Relaxed structures from a DFT study of Fe on Mo's site at the 1/2⟨111⟩ edge dislocation in Mo (Im-3m)

They can include metastable forms and reference structures, such as a clean host or a free molecule. Learned potentials proposed many of the starting structures, and made any amorphous part.

The defect in the dipole's cell (FeMo608), relaxed in PBEsol with the first 428 atoms held:
609
Lattice="39.4671 0 0 0.48 30.9928 -2.5555 0 0 7.6665" pbc="T T T"
Mo 0.737 15.525 -1.279
Mo 19.166 15.548 -1.276
Mo 3.352 15.666 -1.283
Mo 16.553 15.688 -1.271
Mo 5.978 15.79 -1.285
Mo 13.926 15.808 -1.269
Mo 8.623 15.868 -1.281
Mo 11.278 15.875 -1.274
Mo 3.249 20.169 -1.292
Mo 16.651 20.191 -1.264
Mo 5.921 20.255 -1.288
Mo 8.605 20.305 -1.281
Mo 11.294 20.31 -1.274
Mo 13.979 20.27 -1.267
Mo 3.116 24.606 -1.279
Mo 16.776 24.633 -1.279
Mo 5.853 24.684 -1.278
Mo 8.585 24.732 -1.278
Mo 11.314 24.739 -1.277
Mo 14.043 24.704 -1.277
Mo 39.632 28.833 -1.274
Mo 19.711 28.874 -1.284
Mo 2.982 28.958 -1.275
Mo 16.897 29.002 -1.282
Mo 5.782 29.067 -1.276
Mo 8.563 29.141 -1.276
Mo 14.105 29.103 -1.283
Mo 11.332 29.156 -1.281
Mo 7.921 9.15 -0.061
Mo 0.536 0.027 -0.001
Mo 17.433 0.123 -0.001
Mo 3.369 0.162 -0.002
Mo 6.193 0.287 -0.003
Mo 14.602 0.259 -0.001
Mo 8.998 0.365 -0.001
Mo 11.792 0.355 -0.001
Mo 26 4.092 0.002
Mo 28.751 4.053 -0.001
Mo 31.499 4.063 -0.003
Mo 34.255 4.121 -0.004
Mo 23.237 4.174 0.003
Mo 37.024 4.211 -0.005
Mo 0.342 4.321 -0.009
Mo 20.457 4.281 0.006
Mo 3.151 4.448 -0.015
Mo 17.654 4.41 0.012
Mo 6.005 4.602 -0.018
Mo 14.806 4.567 0.015
Mo 11.882 4.737 0
Mo 8.942 4.756 -0.001
Mo 26.061 8.509 -0.007
Mo 28.769 8.474 -0.003
Mo 31.477 8.481 0.001
Mo 34.185 8.527 0.005
Mo 23.36 8.578 -0.009
Mo 36.887 8.604 0.007
Mo 20.668 8.673 -0.008
Mo 39.581 8.703 0.005
Mo 2.783 8.817 0
Mo 17.996 8.785 -0.003
Mo 15.368 8.926 0.015
Mo 5.402 8.957 -0.021
Mo 10.372 9.237 0.008
Mo 36.768 13.08 0.011
Mo 20.845 13.179 -0.012
Mo 39.395 13.207 0.009
Mo 2.541 13.349 0.006
Mo 18.233 13.32 -0.008
Mo 5.145 13.5 0.004
Mo 15.631 13.474 -0.004
Mo 7.76 13.626 0.002
Mo 13.021 13.609 -0.001
Mo 10.391 13.67 0
Mo 2.426 17.883 -0.013
Mo 18.353 17.864 0.012
Mo 5.066 17.995 -0.012
Mo 15.719 17.981 0.014
Mo 7.724 18.072 -0.007
Mo 10.396 18.096 0.002
Mo 13.065 18.064 0.01
Mo 2.286 22.367 -0.008
Mo 15.813 22.448 0.007
Mo 18.508 22.36 0.006
Mo 4.986 22.452 -0.007
Mo 7.693 22.509 -0.004
Mo 10.401 22.529 0.001
Mo 13.109 22.507 0.004
Mo 2.124 26.756 0.004
Mo 18.688 26.756 -0.007
Mo 4.898 26.854 0.002
Mo 7.657 26.924 0.001
Mo 10.407 26.95 0
Mo 13.156 26.926 -0.003
Mo 15.914 26.857 -0.004
Mo 35.763 30.797 -0.001
Mo 21.696 30.924 -0.001
Mo 38.594 30.931 -0.001
Mo 12.836 9.119 0.058
Mo 4.847 6.682 1.25
Mo 7.726 6.818 1.226
Mo 30.587 1.847 1.276
Mo 25.041 1.926 1.281
Mo 27.819 1.855 1.279
Mo 33.362 1.905 1.274
Mo 22.242 2.038 1.281
Mo 36.157 2.006 1.274
Mo 38.969 2.127 1.272
Mo 19.421 2.17 1.283
Mo 2.33 2.26 1.269
Mo 16.58 2.319 1.285
Mo 5.179 2.408 1.269
Mo 8.033 2.543 1.271
Mo 13.721 2.477 1.281
Mo 10.875 2.571 1.279
Mo 25.12 6.316 1.276
Mo 27.85 6.268 1.276
Mo 30.578 6.262 1.276
Mo 33.309 6.298 1.277
Mo 22.385 6.396 1.278
Mo 36.044 6.367 1.277
Mo 19.643 6.496 1.283
Mo 38.785 6.46 1.275
Mo 2.066 6.567 1.267
Mo 16.886 6.612 1.296
Mo 14.068 6.742 1.31
Mo 11.056 6.852 1.3
Mo 27.882 10.699 1.27
Mo 30.571 10.69 1.277
Mo 33.258 10.725 1.284
Mo 22.534 10.842 1.262
Mo 25.2 10.752 1.264
Mo 35.934 10.801 1.29
Mo 38.594 10.906 1.29
Mo 1.764 11.03 1.288
Mo 19.887 10.957 1.265
Mo 17.268 11.093 1.27
Mo 4.369 11.178 1.281
Mo 14.681 11.264 1.281
Mo 6.945 11.353 1.271
Mo 12.107 11.42 1.286
Mo 9.524 11.462 1.274
Mo 20.036 15.499 1.276
Mo 1.608 15.573 1.275
Mo 17.425 15.642 1.284
Mo 4.225 15.71 1.271
Mo 6.857 15.822 1.271
Mo 14.804 15.772 1.287
Mo 9.509 15.879 1.276
Mo 12.163 15.86 1.284
Mo 1.477 20.097 1.264
Mo 4.138 20.201 1.263
Mo 14.872 20.248 1.29
Mo 17.538 20.157 1.291
Mo 6.814 20.276 1.27
Mo 9.502 20.311 1.276
Mo 12.19 20.302 1.284
Mo 1.288 24.542 1.279
Mo 4.029 24.635 1.277
Mo 17.689 24.604 1.276
Mo 6.765 24.704 1.276
Mo 9.495 24.739 1.278
Mo 12.223 24.732 1.278
Mo 14.953 24.684 1.278
Mo 20.653 28.828 1.27
Mo 1.106 28.876 1.282
Mo 3.917 28.997 1.28
Mo 17.833 28.961 1.272
Mo 6.712 29.097 1.28
Mo 12.255 29.145 1.275
Mo 15.033 29.074 1.272
Mo 9.486 29.154 1.278
Mo 37.95 4.246 2.55
Mo 1.275 4.361 2.545
Mo 4.096 4.495 2.539
Mo 6.971 4.659 2.537
Mo 26.964 8.493 2.55
Mo 21.564 8.639 2.547
Mo 24.26 8.552 2.547
Mo 6.254 9.014 2.521
Mo 8.748 9.203 2.507
Mo 21.718 13.135 2.542
Mo 19.102 13.271 2.546
Mo 0.676 17.796 2.544
Mo 3.303 17.923 2.542
Mo 5.95 18.025 2.544
Mo 3.185 22.398 2.547
Mo 5.887 22.475 2.549
Mo 19.617 26.718 2.547
Mo 1.48 0.072 2.554
Mo 18.378 0.075 2.554
Mo 4.312 0.206 2.554
Mo 15.544 0.216 2.554
Mo 7.13 0.321 2.553
Mo 12.727 0.331 2.556
Mo 9.93 0.373 2.554
Mo 24.16 4.143 2.558
Mo 26.917 4.074 2.557
Mo 29.666 4.051 2.554
Mo 32.417 4.078 2.552
Mo 35.176 4.148 2.552
Mo 21.386 4.243 2.561
Mo 18.592 4.365 2.566
Mo 15.761 4.51 2.57
Mo 12.871 4.684 2.567
Mo 9.923 4.78 2.555
Mo 29.671 8.472 2.554
Mo 32.38 8.492 2.558
Mo 35.087 8.55 2.561
Mo 37.787 8.635 2.562
Mo 1.008 8.739 2.56
Mo 18.882 8.746 2.551
Mo 3.665 8.86 2.552
Mo 16.235 8.876 2.562
Mo 13.665 9.045 2.599
Mo 11.18 9.222 2.593
Mo 37.646 13.12 2.566
Mo 0.801 13.253 2.564
Mo 3.409 13.399 2.561
Mo 16.498 13.422 2.551
Mo 6.015 13.547 2.559
Mo 13.892 13.569 2.553
Mo 8.635 13.652 2.557
Mo 11.269 13.661 2.556
Mo 19.227 17.82 2.566
Mo 16.6 17.945 2.569
Mo 13.952 18.041 2.567
Mo 8.614 18.086 2.55
Mo 11.287 18.092 2.56
Mo 16.712 22.421 2.562
Mo 8.596 22.52 2.553
Mo 11.304 22.526 2.557
Mo 14.012 22.491 2.56
Mo 39.732 26.682 2.562
Mo 3.05 26.791 2.558
Mo 16.837 26.826 2.55
Mo 5.819 26.882 2.557
Mo 8.574 26.938 2.556
Mo 11.323 26.948 2.554
Mo 14.074 26.907 2.552
Mo 36.706 30.841 2.555
Mo 22.642 30.876 2.555
Mo 39.539 30.976 2.555
Mo 28.742 1.844 3.833
Mo 25.969 1.896 3.836
Mo 31.511 1.86 3.83
Mo 34.292 1.935 3.829
Mo 23.177 1.997 3.836
Mo 37.092 2.045 3.829
Mo 20.364 2.124 3.837
Mo 0.443 2.17 3.827
Mo 3.277 2.308 3.824
Mo 17.53 2.267 3.84
Mo 14.674 2.425 3.839
Mo 6.132 2.458 3.825
Mo 8.98 2.568 3.826
Mo 11.822 2.555 3.837
Mo 26.031 6.296 3.831
Mo 28.759 6.262 3.831
Mo 31.488 6.269 3.831
Mo 34.22 6.318 3.832
Mo 23.297 6.366 3.832
Mo 36.957 6.397 3.832
Mo 0.233 6.494 3.828
Mo 20.558 6.461 3.835
Mo 2.987 6.605 3.816
Mo 17.809 6.572 3.845
Mo 5.788 6.724 3.801
Mo 8.73 6.847 3.791
Mo 26.093 10.73 3.821
Mo 28.778 10.691 3.827
Mo 31.467 10.697 3.834
Mo 34.152 10.747 3.842
Mo 23.421 10.809 3.817
Mo 36.823 10.834 3.845
Mo 20.767 10.916 3.819
Mo 39.476 10.945 3.845
Mo 18.138 11.045 3.824
Mo 2.636 11.076 3.842
Mo 5.231 11.236 3.833
Mo 15.54 11.203 3.832
Mo 7.805 11.399 3.826
Mo 12.967 11.376 3.841
Mo 10.387 11.468 3.835
Mo 39.334 15.478 3.833
Mo 2.48 15.62 3.828
Mo 18.296 15.595 3.837
Mo 15.679 15.732 3.841
Mo 5.101 15.752 3.825
Mo 7.739 15.848 3.828
Mo 13.045 15.837 3.841
Mo 10.394 15.881 3.835
Mo 2.362 20.134 3.819
Mo 18.423 20.121 3.846
Mo 5.028 20.23 3.821
Mo 15.762 20.221 3.846
Mo 7.709 20.293 3.827
Mo 10.398 20.313 3.834
Mo 13.085 20.288 3.841
Mo 2.202 24.575 3.833
Mo 18.602 24.572 3.83
Mo 4.942 24.661 3.832
Mo 7.675 24.72 3.832
Mo 10.405 24.741 3.833
Mo 13.133 24.72 3.833
Mo 15.864 24.66 3.832
Mo 38.689 28.789 3.839
Mo 2.045 28.918 3.836
Mo 18.771 28.919 3.827
Mo 4.851 29.034 3.835
Mo 15.964 29.04 3.828
Mo 7.638 29.122 3.835
Mo 13.179 29.128 3.829
Mo 10.409 29.159 3.832
Mo 15.018 6.695 3.86
Mo 12.106 6.833 3.881
Mo 19.324 0.027 5.11
Mo 2.425 0.117 5.11
Mo 5.254 0.248 5.109
Mo 16.488 0.17 5.109
Mo 8.065 0.348 5.109
Mo 13.663 0.298 5.111
Mo 10.86 0.369 5.109
Mo 25.081 4.116 5.113
Mo 27.834 4.061 5.111
Mo 30.582 4.054 5.108
Mo 33.335 4.097 5.107
Mo 22.313 4.207 5.115
Mo 36.099 4.179 5.106
Mo 19.526 4.322 5.119
Mo 38.878 4.283 5.103
Mo 2.211 4.403 5.099
Mo 5.047 4.546 5.093
Mo 16.71 4.458 5.126
Mo 13.843 4.626 5.127
Mo 7.948 4.712 5.099
Mo 10.895 4.772 5.108
Mo 25.16 8.528 5.103
Mo 27.866 8.482 5.106
Mo 30.574 8.474 5.11
Mo 33.283 8.508 5.114
Mo 22.462 8.607 5.102
Mo 35.988 8.576 5.117
Mo 19.774 8.708 5.104
Mo 38.685 8.668 5.117
Mo 1.898 8.776 5.114
Mo 17.114 8.829 5.112
Mo 4.54 8.907 5.101
Mo 14.512 8.981 5.139
Mo 7.095 9.082 5.061
Mo 9.574 9.234 5.087
Mo 22.594 13.093 5.096
Mo 19.972 13.224 5.099
Mo 38.521 13.163 5.121
Mo 1.672 13.3 5.119
Mo 4.277 13.45 5.115
Mo 17.365 13.37 5.104
Mo 14.762 13.523 5.107
Mo 6.886 13.59 5.114
Mo 12.146 13.64 5.111
Mo 9.513 13.667 5.112
Mo 1.55 17.84 5.099
Mo 17.478 17.906 5.124
Mo 4.184 17.96 5.098
Mo 14.837 18.013 5.123
Mo 6.836 18.051 5.101
Mo 9.504 18.094 5.109
Mo 12.177 18.081 5.118
Mo 1.388 22.334 5.103
Mo 4.085 22.426 5.103
Mo 17.611 22.392 5.118
Mo 6.79 22.494 5.105
Mo 9.499 22.527 5.11
Mo 12.207 22.519 5.113
Mo 14.913 22.471 5.117
Mo 1.196 26.72 5.116
Mo 3.974 26.824 5.113
Mo 17.761 26.792 5.105
Mo 6.739 26.905 5.112
Mo 9.491 26.947 5.111
Mo 12.239 26.94 5.108
Mo 14.993 26.884 5.107
Mo 23.587 30.829 5.11
Mo 37.65 30.886 5.111
Mo 20.75 30.972 5.11
Mo 12.011 9.179 5.168
Mo 6.746 6.771 6.35
Mo 29.665 1.842 6.388
Mo 26.895 1.872 6.391
Mo 32.435 1.88 6.385
Mo 24.11 1.959 6.391
Mo 35.223 1.969 6.385
Mo 21.304 2.08 6.392
Mo 38.03 2.085 6.383
Mo 1.385 2.214 6.382
Mo 18.477 2.218 6.394
Mo 4.227 2.357 6.38
Mo 15.628 2.372 6.396
Mo 7.084 2.505 6.384
Mo 12.77 2.521 6.391
Mo 9.927 2.575 6.386
Mo 24.209 6.34 6.387
Mo 26.94 6.28 6.386
Mo 29.668 6.26 6.387
Mo 32.398 6.281 6.387
Mo 35.132 6.341 6.387
Mo 21.472 6.427 6.389
Mo 37.871 6.428 6.387
Mo 1.149 6.53 6.381
Mo 18.727 6.533 6.397
Mo 3.913 6.644 6.367
Mo 15.956 6.653 6.412
Mo 13.098 6.794 6.433
Mo 9.837 6.851 6.375
Mo 26.987 10.712 6.378
Mo 29.674 10.688 6.385
Mo 32.363 10.709 6.392
Mo 24.31 10.779 6.374
Mo 35.044 10.772 6.399
Mo 21.649 10.878 6.373
Mo 37.71 10.868 6.401
Mo 0.888 10.987 6.401
Mo 19.011 11 6.377
Mo 3.505 11.125 6.396
Mo 16.403 11.146 6.383
Mo 6.089 11.297 6.385
Mo 13.826 11.325 6.396
Mo 8.665 11.438 6.381
Mo 11.248 11.452 6.396
Mo 29.682 19.53 -1.279
Mo 27.111 19.632 -1.292
Mo 32.253 19.62 -1.267
Mo 24.539 19.801 -1.282
Mo 34.827 19.778 -1.276
Mo 37.427 19.932 -1.287
Mo 21.939 19.957 -1.271
Mo 0.592 20.059 -1.291
Mo 19.308 20.084 -1.266
Mo 27.987 24.135 -1.324
Mo 25.065 24.304 -1.309
Mo 22.269 24.426 -1.295
Mo 37.085 24.397 -1.261
Mo 19.517 24.538 -1.283
Mo 39.84 24.507 -1.275
Mo 28.263 28.431 -1.283
Mo 31.088 28.421 -1.274
Mo 33.937 28.54 -1.275
Mo 25.412 28.564 -1.282
Mo 22.549 28.731 -1.286
Mo 36.797 28.696 -1.27
Mo 31.352 24.124 -1.23
Mo 34.286 24.282 -1.247
Mo 28.786 12.912 -0.007
Mo 31.459 12.917 0.003
Mo 26.12 12.96 -0.013
Mo 34.121 12.98 0.009
Mo 23.473 13.057 -0.015
Mo 28.803 17.345 -0.001
Mo 31.438 17.348 -0.005
Mo 26.183 17.44 0.003
Mo 34.051 17.468 -0.004
Mo 23.579 17.583 0.002
Mo 36.657 17.611 -0.006
Mo 20.972 17.73 0.008
Mo 39.267 17.753 -0.01
Mo 28.884 21.772 -0.043
Mo 26.418 21.953 -0.05
Mo 33.787 22 0.038
Mo 23.846 22.126 -0.011
Mo 36.393 22.146 0.005
Mo 21.196 22.256 0.002
Mo 39.058 22.263 -0.004
Mo 30.157 26.188 0.004
Mo 27.239 26.284 -0.005
Mo 33.103 26.346 0.011
Mo 24.318 26.488 -0.018
Mo 35.979 26.51 0.016
Mo 21.486 26.633 -0.013
Mo 38.799 26.641 0.009
Mo 30.145 30.621 -0.001
Mo 27.352 30.662 -0.002
Mo 32.941 30.678 0.001
Mo 24.535 30.78 -0.001
Mo 31.287 21.803 0.122
Mo 26.012 24.259 1.232
Mo 27.909 15.143 1.27
Mo 30.563 15.126 1.277
Mo 25.269 15.231 1.267
Mo 33.215 15.185 1.284
Mo 35.843 15.299 1.282
Mo 22.648 15.36 1.271
Mo 38.461 15.433 1.279
Mo 27.976 19.595 1.281
Mo 30.538 19.554 1.281
Mo 33.108 19.668 1.293
Mo 25.405 19.752 1.275
Mo 35.688 19.837 1.275
Mo 22.812 19.911 1.281
Mo 20.189 20.044 1.289
Mo 38.301 19.976 1.268
Mo 29.088 24.035 1.304
Mo 32.38 24.186 1.333
Mo 35.229 24.321 1.305
Mo 23.195 24.387 1.256
Mo 38.006 24.435 1.288
Mo 20.433 24.502 1.27
Mo 29.206 28.41 1.275
Mo 32.036 28.449 1.283
Mo 26.364 28.512 1.272
Mo 34.894 28.595 1.283
Mo 23.5 28.678 1.269
Mo 37.745 28.743 1.284
Mo 27.007 12.939 2.544
Mo 24.352 13.02 2.541
Mo 37.525 17.66 2.548
Mo 27.33 21.929 2.482
Mo 24.738 22.079 2.533
Mo 0.489 22.299 2.55
Mo 25.278 26.429 2.537
Mo 22.425 26.588 2.541
Mo 29.677 12.907 2.552
Mo 32.348 12.934 2.562
Mo 35.006 13.01 2.565
Mo 29.68 17.337 2.553
Mo 27.054 17.396 2.556
Mo 32.307 17.385 2.551
Mo 24.445 17.532 2.556
Mo 34.92 17.514 2.551
Mo 21.842 17.682 2.561
Fe 29.684 21.565 2.552
Mo 32.037 21.912 2.628
Mo 34.625 22.057 2.578
Mo 22.093 22.216 2.554
Mo 37.269 22.189 2.555
Mo 19.407 22.326 2.56
Mo 28.21 26.227 2.552
Mo 31.134 26.217 2.556
Mo 34.07 26.405 2.574
Mo 36.923 26.556 2.569
Mo 28.285 30.638 2.554
Mo 31.074 30.63 2.556
Mo 25.478 30.735 2.554
Mo 33.878 30.713 2.556
Mo 28.794 15.128 3.828
Mo 31.449 15.139 3.835
Mo 26.145 15.194 3.822
Mo 34.092 15.219 3.84
Mo 23.52 15.315 3.825
Mo 36.717 15.342 3.836
Mo 20.906 15.453 3.83
Mo 28.826 19.561 3.827
Mo 31.388 19.585 3.827
Mo 26.257 19.685 3.815
Mo 33.96 19.731 3.833
Mo 23.678 19.861 3.833
Mo 36.554 19.887 3.827
Mo 21.065 20.001 3.841
Mo 39.177 20.019 3.82
Mo 30.245 24.032 3.801
Mo 26.968 24.2 3.779
Mo 24.123 24.345 3.806
Mo 21.349 24.465 3.821
Mo 38.923 24.471 3.839
Mo 30.145 28.407 3.835
Mo 27.315 28.463 3.828
Mo 32.986 28.492 3.838
Mo 24.454 28.624 3.826
Mo 35.847 28.647 3.84
Mo 21.6 28.78 3.825
Mo 33.335 24.239 3.88
Mo 36.158 24.36 3.854
Mo 28.081 21.816 4.988
Mo 27.895 12.92 5.101
Mo 30.568 12.91 5.112
Mo 25.236 12.989 5.096
Mo 33.236 12.953 5.118
Mo 35.887 13.045 5.122
Mo 30.557 17.342 5.107
Mo 27.923 17.356 5.112
Mo 33.179 17.427 5.104
Mo 25.312 17.484 5.11
Mo 22.71 17.632 5.114
Mo 35.787 17.563 5.105
Mo 38.395 17.707 5.101
Mo 20.101 17.776 5.12
Mo 30.487 21.768 5.146
Mo 25.578 22.021 5.073
Mo 35.517 22.102 5.12
Mo 22.969 22.173 5.104
Mo 38.166 22.228 5.108
Mo 20.304 22.291 5.114
Mo 29.188 26.19 5.105
Mo 32.106 26.268 5.114
Mo 26.243 26.366 5.099
Mo 23.369 26.54 5.093
Mo 35.029 26.46 5.128
Mo 37.864 26.599 5.122
Mo 20.55 26.677 5.1
Mo 29.214 30.623 5.111
Mo 32.005 30.649 5.111
Mo 26.415 30.696 5.109
Mo 34.818 30.754 5.111
Mo 32.951 21.932 5.162
Mo 29.679 15.117 6.386
Mo 27.027 15.168 6.379
Mo 32.331 15.161 6.393
Mo 24.394 15.27 6.38
Mo 34.969 15.257 6.393
Mo 21.777 15.406 6.383
Mo 37.589 15.387 6.391
